Relaxed structures from a DFT study of F on O's site in a stack of amorphous ZrO2 between TiN(001) electrodes with 5.2 more O per nm²

They can include metastable forms and reference structures, such as a clean host or a free molecule. Learned potentials proposed many of the starting structures, and made any amorphous part.

A periodic cell (FN65O115Ti65Zr52), relaxed in r2SCAN:
298
Lattice="10.79 0 0 0 10.79 0 -0.3467 -0.4592 28.3002" pbc="T T T"
Ti 5.842 1.705 -0.002
Ti 5.036 5.854 0.034
Ti 2.497 7.533 0.05
Ti 6.689 8.28 0.031
N 10.397 0.42 0.099
N 7.933 2.078 0.114
N 1.29 2.95 0.146
N 2.931 5.454 0.119
N 7.105 6.235 0.143
N 0.453 7.156 0.1
N 8.769 8.727 0.135
N 6.258 10.381 0.11
N 3.767 1.271 0.225
N 5.448 3.748 0.152
N 9.609 4.56 0.154
N 4.585 7.896 0.24
Ti 4.189 9.935 0.166
N 2.129 9.532 0.256
N 8.35 0.017 2.159
Ti 10.425 0.409 2.167
N 1.692 0.852 2.187
Ti 3.742 1.288 2.236
N 5.855 1.677 2.166
Ti 7.954 2.101 2.198
N 10.008 2.5 2.151
Ti 1.265 2.899 2.209
N 3.352 3.351 2.16
Ti 5.456 3.754 2.218
N 7.521 4.162 2.18
Ti 9.596 4.585 2.19
N 0.866 5.012 2.159
Ti 2.921 5.399 2.226
N 5.021 5.822 2.182
Ti 7.127 6.227 2.234
N 9.179 6.66 2.164
Ti 0.43 7.112 2.197
N 2.516 7.488 2.182
N 6.693 8.316 2.183
Ti 8.799 8.747 2.187
N 0.038 9.159 2.229
N 4.191 9.98 2.232
Ti 6.297 10.401 2.234
Ti 4.602 7.883 2.259
Ti 2.063 9.588 2.262
Ti 8.344 0.015 4.318
N 10.418 0.436 4.306
N 3.774 1.264 4.34
Ti 5.862 1.676 4.298
N 7.929 2.092 4.303
Ti 10.001 2.502 4.313
N 1.282 2.928 4.318
N 5.441 3.755 4.31
Ti 7.522 4.164 4.333
N 9.588 4.585 4.312
Ti 0.863 5.008 4.326
N 2.94 5.419 4.318
Ti 5.022 5.837 4.308
N 7.103 6.244 4.333
Ti 9.177 6.665 4.301
N 0.449 7.08 4.329
Ti 2.514 7.491 4.34
Ti 6.697 8.322 4.29
N 8.756 8.732 4.316
Ti 4.2 9.975 4.304
N 6.271 10.393 4.326
Ti 1.691 0.848 4.37
Ti 3.357 3.348 4.37
N 4.609 7.904 4.353
Ti 0.031 9.154 4.373
N 2.114 9.568 4.368
N 8.334 0.02 6.446
Ti 10.419 0.441 6.43
Ti 3.799 1.218 6.445
Ti 7.934 2.088 6.396
Ti 1.25 2.925 6.418
Ti 5.454 3.754 6.399
Ti 9.584 4.596 6.44
Ti 2.94 5.463 6.414
Ti 7.117 6.25 6.435
Ti 8.716 8.715 6.434
Ti 6.234 10.388 6.438
N 1.707 0.85 6.492
N 5.855 1.684 6.451
N 9.997 2.508 6.459
N 3.356 3.345 6.474
N 7.513 4.163 6.462
N 0.869 5.003 6.481
N 5.025 5.829 6.457
N 9.159 6.663 6.461
Ti 0.398 7.061 6.451
N 2.525 7.499 6.492
Ti 4.654 7.929 6.462
N 6.687 8.316 6.467
N 0.041 9.149 6.486
Ti 2.167 9.566 6.465
N 4.2 9.973 6.468
N 10.383 0.456 8.451
N 3.806 1.286 8.504
N 7.931 2.085 8.493
Ti 3.382 3.372 8.479
N 5.423 3.761 8.476
N 9.593 4.555 8.45
N 2.953 5.43 8.508
N 7.106 6.187 8.515
N 0.403 7.064 8.545
N 4.622 7.871 8.454
N 8.752 8.772 8.463
N 6.252 10.432 8.459
N 1.273 2.922 8.596
Ti 7.536 4.107 8.641
Ti -0.028 9.149 8.624
N 2.166 9.585 8.64
Ti 8.317 0.065 8.665
Ti 1.717 0.861 8.662
Ti 0.841 5.026 8.728
Ti 5.017 5.8 8.747
Ti 2.559 7.473 8.692
Ti 5.796 1.74 8.793
Ti 9.991 2.496 8.778
Ti 9.071 6.687 9.027
Ti 6.732 8.297 9.049
Ti 4.419 9.904 9.103
O 5.637 8.985 10.441
O 8.118 0.093 10.491
O 1.521 0.869 10.501
O 7.614 3.903 10.513
O 7.808 7.64 10.461
O 2.676 7.68 10.546
O 0.006 9.293 10.465
O 5.875 1.939 10.615
F 3.295 3.28 10.574
O 0.974 4.841 10.583
O 5.138 5.853 10.571
O 10.002 2.517 10.666
O 9.325 5.883 10.665
O 3.866 10.503 10.848
Zr 2.006 9.631 11.122
Zr 1.223 2.869 11.32
Zr 7.282 5.681 11.545
Zr 7.909 1.99 11.616
Zr 9.129 9.464 11.862
Zr 3.884 6.685 12.105
Zr 10.601 5.746 12.245
Zr 4.659 2.735 12.337
Zr 5.419 9.908 12.321
O 10.144 7.738 12.442
O 9.252 0.57 12.541
O 7.291 9.06 12.532
O 6.205 4.064 12.646
O 2.571 1.991 12.662
O 3.765 8.648 12.724
O 1.794 6.667 12.843
O 6.156 1.018 12.872
O 3.672 4.672 12.915
O 6.006 6.707 12.853
O 1.083 9.96 12.862
O 0.807 4.037 12.988
O 8.686 5.299 13.053
O 8.364 2.614 13.524
O 4.008 0.018 13.919
O 9.243 9.308 14.142
Zr 2.051 0.653 14.167
Zr 0.391 8.287 14.156
O 4.712 2.759 14.311
Zr 2.089 5.241 14.346
O 3.933 6.625 14.272
Zr 5.365 5.032 14.436
Zr 7.385 8.046 14.439
O 5.799 9.215 14.436
O 0.105 6.159 14.467
Zr 9.115 0.883 14.551
O 0.268 1.479 14.619
Zr 8.373 4.215 14.927
Zr 3.833 8.716 14.95
O 7.086 6.088 15.037
Zr 5.415 1.004 15.142
O 1.954 9.45 15.132
O 7.35 0.755 15.721
O 6.631 3.787 15.795
O 2.126 6.676 15.948
O 2.424 1.507 15.975
O 9.258 2.612 15.987
O 1.041 4.203 16.004
O -0.173 8.121 16.063
O 4.277 4.909 16.248
O 9.757 0.05 16.445
O 9.157 5.398 16.468
O 7.36 8.235 16.545
O 4.508 10.282 16.457
Zr 0.536 2.327 16.615
O 4.603 7.722 16.577
Zr 0.242 6.149 16.696
O 4.847 1.971 16.826
Zr 3.398 6.346 17.546
Zr 8.393 1.038 17.629
Zr 5.474 3.69 17.638
Zr 0.049 9.448 17.605
Zr 8.042 6.583 17.745
O 1.102 0.439 17.803
Zr 5.675 9.031 17.796
Zr 3.28 0.984 17.899
O 9.959 7.424 18.237
O 9.962 2.238 18.424
O 1.427 5.928 18.405
O 6.931 -0.146 18.463
O 1.891 2.651 18.492
O 7.219 2.652 18.451
O 1.792 8.745 18.494
O 6.581 5.406 18.554
O 4.019 4.802 18.726
O 4.424 7.616 19.05
O 4.446 10.284 19.012
O 9.629 10.355 19.025
O 7.134 7.959 19.113
O 4.441 2.245 19.192
O 9.219 5.279 19.187
Zr 0.415 1.221 19.708
O 2.359 0.411 19.942
Zr 2.919 3.67 20.016
Zr 8.174 3.734 19.971
Zr 0.053 6.522 19.97
Zr 3.029 9.057 20.026
Zr 5.935 0.908 20.165
Zr 5.891 6.686 20.435
Zr 8.205 9.368 20.506
O 8.004 0.699 20.758
O 10.004 8.216 20.754
O 6.446 2.747 20.976
O 1.647 7.651 21.011
O 6.21 9.752 20.987
O 1.298 2.576 21.104
O 1.731 5.1 21.085
O 9.522 2.876 21.221
O 7.225 5.107 21.233
O 4.544 5.317 21.352
O 0.21 0.24 21.591
O 10.02 5.582 21.642
O 7.285 7.584 21.615
O 4.369 7.83 21.603
O 3.691 2.943 21.699
O 4.669 0.651 21.819
Zr 2.643 1.104 21.999
O 2.731 9.782 21.988
Zr 2.874 6.349 22.338
Zr 0.494 8.944 22.335
Zr 5.574 3.789 22.434
Zr 0.295 4.041 22.409
Zr 9.051 1.139 22.5
O 8.903 9.745 22.455
Zr 5.014 9.564 22.665
Zr 8.262 6.214 22.764
O 7.734 2.394 23.491
O 9.992 7.642 23.558
O 1.926 7.757 23.573
O 10.406 2.501 23.682
O 6.696 5.114 23.733
O 2.127 1.81 23.847
O 1.474 5.142 23.784
O 9.531 4.947 24.05
O 3.98 5.696 23.984
O 6.616 9.936 23.974
O 1.053 10.095 24.024
O 4.89 2.866 24.063
O 7.527 7.404 24.306
O 3.953 -0.209 24.368
O 9.433 0.293 24.425
O 4.648 8.23 24.4
Zr 8.602 9.189 24.491
Zr 8.632 3.32 24.942
Zr 5.704 6.532 24.931
Zr 0.47 1.057 24.981
Zr 2.457 9.024 25.064
Zr 3.803 1.75 25.164
Zr -0.255 6.432 25.288
Zr 2.723 5.178 25.577
Zr 5.647 9.81 25.79
O 9.963 8.283 26.023
O 1.987 7.103 26.208
O 2.014 1.17 26.348
O 9.824 2.178 26.302
O 7.232 3.641 26.349
O 0.696 4.779 26.324
O 7.755 10.084 26.331
O 5.324 1.01 26.416
O 3.176 3.365 26.353
O 4.615 5.619 26.444
O 8.961 5.91 26.412
O 6.177 7.885 26.493
O 0.844 9.958 26.521
O 3.756 9.416 26.617
Ti -0.243 8.812 27.769
Ti 1.434 0.329 27.978
Ti 7.159 3.693 28.116
Ti 7.974 10.317 28.132
Ti 9.676 2.069 28.168
Ti 2.969 2.883 28.225
Ti 0.526 4.546 28.171
Ti 8.826 6.21 28.186
